Relaxed structures from a DFT study of these cases:
- solid Hf(C8H13O3)4 (C8H13O3 has SMILES CC([O-])=CC(=O)OC(C)(C)C); molecular crystal, 2 formula units per primitive cell, hypothetical packing copied from the Zr analogue
- gaseous Hf(C8H13O3)4 (C8H13O3 has SMILES CC([O-])=CC(=O)OC(C)(C)C); 2 formula units per primitive cell, hypothetical packing copied from the Zr analogue

They can include metastable forms, forms that only their symmetry keeps from distorting, and reference structures, such as a clean host or a free molecule. Many lattices were held, and may come from another functional.

The crystal (Hf(C8H13O3)4), relaxed in rev-vdW-DF2 with the lattice free:
{"group": "I4_1/a", "origin": 2, "cell": {"a": 18.32, "c": 10.609}, "sites": [["C", "16f", 0.0043, 0.1078, 0.22], ["C", "16f", 0.0173, 0.1045, 0.8578], ["C", "16f", 0.0454, 0.3498, 0.8637], ["C", "16f", 0.0725, 0.116, 0.771], ["C", "16f", 0.0753, 0.0406, 0.3903], ["C", "16f", 0.0793, 0.0879, 0.2722], ["C", "16f", 0.1264, 0.0513, 0.1717], ["C", "16f", 0.1407, 0.0704, 0.7766], ["H", "16f", 0.0097, 0.1439, 0.1377], ["H", "16f", 0.0221, 0.0606, 0.9265], ["H", "16f", 0.0235, 0.4424, 0.1889], ["H", "16f", 0.0296, 0.3652, 0.2916], ["H", "16f", 0.0379, 0.0634, 0.4609], ["H", "16f", 0.0569, 0.4853, 0.6361], ["H", "16f", 0.1011, 0.4998, 0.8588], ["H", "16f", 0.1301, 0.0359, 0.4324], ["H", "16f", 0.1325, 0.0873, 0.0892], ["H", "16f", 0.1346, 0.0231, 0.8393], ["H", "16f", 0.1453, 0.4358, 0.438], ["H", "16f", 0.156, 0.0522, 0.6813], ["H", "16f", 0.181, 0.039, 0.2098], ["Hf", "4b", 0, 0.25, 0.625], ["O", "16f", 0.0442, 0.1934, 0.4533], ["O", "16f", 0.0707, 0.1651, 0.6828], ["O", "16f", 0.094, 0.3711, 0.9519]]}

A free molecule (32 C, 52 H, 1 Hf and 12 O atoms), relaxed in rev-vdW-DF2:
97
pbc="F F F"
H 3.502 2.015 -2.48
H 2.881 -2.701 2.623
H -3.411 -2.2 -2.449
H -2.971 2.886 2.306
H 2.833 4.18 -1.732
H 1.057 4.306 -1.497
H 2.116 4.15 -0.087
H 1.802 -4.678 1.836
H 0.052 -4.425 1.522
H 1.18 -4.505 0.161
H -2.409 -1.536 -4.51
H -0.619 -1.452 -4.406
H -1.565 0.044 -4.388
H -2.226 2.034 4.406
H -0.49 1.571 4.381
H -1.731 0.311 4.315
H 3.244 -2.41 -0.675
H 4.246 -3.612 -1.538
H 4.956 -2.053 -1.044
H 2.5 -3.59 -3.559
H 2.05 -2.004 -4.236
H 1.527 -2.447 -2.584
H 5.701 -1.659 -3.42
H 4.962 -3.197 -3.951
H 4.507 -1.664 -4.747
H 3.649 1.67 0.83
H 4.844 2.635 1.742
H 5.228 0.958 1.272
H 2.239 1.543 4.332
H 3.045 2.995 3.683
H 1.896 2.079 2.66
H 5.766 0.427 3.676
H 5.348 2.089 4.181
H 4.543 0.691 4.95
H -3.572 -0.373 1.972
H -4.79 -1.135 3.035
H -5.249 -0.601 1.397
H -2.641 -4.026 1.725
H -3.232 -3.296 3.24
H -2.042 -2.418 2.231
H -6.136 -2.91 0.912
H -5.648 -3.483 2.533
H -5.069 -4.333 1.071
H -3.321 1.114 -2.127
H -4.3 2.112 -3.238
H -4.935 1.695 -1.625
H -1.647 4.487 -1.821
H -2.312 3.892 -3.364
H -1.381 2.786 -2.308
H -5.332 4.142 -1.169
H -4.662 4.591 -2.763
H -3.981 5.305 -1.273
O 3.556 -0.469 -2.668
O 3.453 -0.284 2.825
O -3.8 -2.354 0.008
O -3.209 3.107 -0.165
O 1.811 -0.554 -1.219
O 1.831 0.162 1.3
O -1.964 -1.056 0.316
O -1.679 1.448 -0.398
O 0.823 1.873 -0.491
O 0.384 -2.003 0.518
O -0.614 -0.441 -1.963
O -0.593 0.571 1.936
C 2.629 0.131 -1.885
C 2.455 -0.677 1.999
C -2.741 -1.659 -0.467
C -2.344 2.206 0.354
C 2.709 1.552 -1.897
C 2.231 -2.083 2.007
C -2.638 -1.68 -1.887
C -2.302 2.211 1.777
C 1.827 2.335 -1.174
C 1.236 -2.664 1.243
C -1.605 -1.043 -2.55
C -1.458 1.372 2.482
C 1.982 3.831 -1.133
C 1.071 -4.159 1.202
C -1.562 -1.007 -4.054
C -1.491 1.335 3.986
C 4.04 -2.536 -1.419
C 2.342 -2.529 -3.313
C 4.775 -2.126 -3.786
C 4.42 1.627 1.608
C 2.677 1.989 3.425
C 4.945 1.081 4.003
C -4.438 -1.046 1.995
C -2.919 -3.075 2.207
C -5.312 -3.347 1.494
C -4.022 1.955 -2.184
C -2.099 3.615 -2.319
C -4.408 4.392 -1.712
C 3.648 -1.946 -2.772
C 3.852 1.14 2.94
C -4.089 -2.434 1.461
C -3.411 3.239 -1.628
Hf 0 0 0

A free molecule (32 C, 52 H, 1 Hf and 12 O atoms), relaxed in rev-vdW-DF2:
97
pbc="F F F"
H 1.123 0.815 4.533
H 0.792 4.441 -1.456
H -4.22 -2.076 -0.845
H 2.518 -3.198 -2.34
H 2.894 -0.773 4.396
H 2.505 -2.146 3.305
H 3.604 -0.873 2.751
H -1.45 4.648 -2.24
H -2.115 3.085 -2.823
H -2.623 3.719 -1.251
H -4.619 -2.306 1.499
H -3.931 -0.947 2.451
H -3.102 -2.511 2.435
H 3.383 -1.505 -3.785
H 3.569 0.074 -2.95
H 2.216 -0.17 -4.065
H -1.129 3.655 1.386
H -2.134 4.92 2.149
H -0.456 4.669 2.695
H -3.342 1.603 3.654
H -2.872 1.866 1.947
H -3.933 3.042 2.782
H -1.314 4.438 5.062
H -3.007 4.621 4.519
H -2.518 3.181 5.458
H 4.61 5.032 0.582
H 5.912 3.818 0.741
H 5.191 4.151 -0.86
H 2.852 2.104 2.153
H 4.517 2.633 2.519
H 3.225 3.844 2.318
H 4.552 1.726 -1.202
H 5.395 1.384 0.33
H 3.711 0.824 0.093
H -2.912 0.834 -4.201
H -1.653 0.44 -5.4
H -1.226 0.562 -3.665
H -2.939 -1.542 -6.284
H -4.262 -1.079 -5.175
H -3.606 -2.74 -5.138
H -0.305 -1.826 -3.588
H -0.625 -2.026 -5.334
H -1.32 -3.179 -4.165
H -1.601 -3.801 0.004
H -1.857 -5.456 0.626
H -1.348 -5.211 -1.065
H -0.051 -5.005 2.539
H 0.078 -3.339 1.895
H 1.535 -4.365 2.035
H 0.596 -6.77 -0.695
H 0.132 -7.007 1.015
H 1.777 -6.44 0.603
O -0.768 2.267 3.801
O 2.765 3.477 -0.281
O -3.017 -1.518 -2.958
O 1.094 -4.256 -0.59
O -0.582 1.357 1.733
O 1.512 1.644 0.191
O -1.305 -0.723 -1.698
O 0.21 -2.209 -0.161
O 1.266 -0.635 1.527
O -0.985 1.67 -0.892
O -1.748 -0.761 0.975
O 1.323 -0.176 -1.573
C -0.194 1.409 2.927
C 1.613 2.771 -0.359
C -2.45 -1.238 -1.762
C 1.021 -2.923 -0.807
C 0.857 0.634 3.494
C 0.584 3.442 -1.078
C -3.262 -1.597 -0.649
C 1.908 -2.463 -1.82
C 1.543 -0.314 2.755
C -0.662 2.872 -1.265
C -2.852 -1.365 0.651
C 1.977 -1.126 -2.171
C 2.702 -1.063 3.355
C -1.766 3.641 -1.939
C -3.69 -1.814 1.816
C 2.845 -0.673 -3.313
C -1.361 4.157 2.333
C -3.073 2.364 2.903
C -2.196 3.897 4.688
C 4.977 4.061 0.216
C 3.604 2.877 1.954
C 4.418 1.636 -0.112
C -2 0.241 -4.373
C -3.345 -1.68 -5.271
C -1.06 -2.121 -4.326
C -1.234 -4.834 -0.036
C 0.459 -4.363 1.803
C 0.714 -6.377 0.326
C -1.868 3.172 3.386
C 3.941 2.969 0.467
C -2.311 -1.249 -4.235
C 0.225 -4.933 0.404
Hf -0.046 0.019 0.015
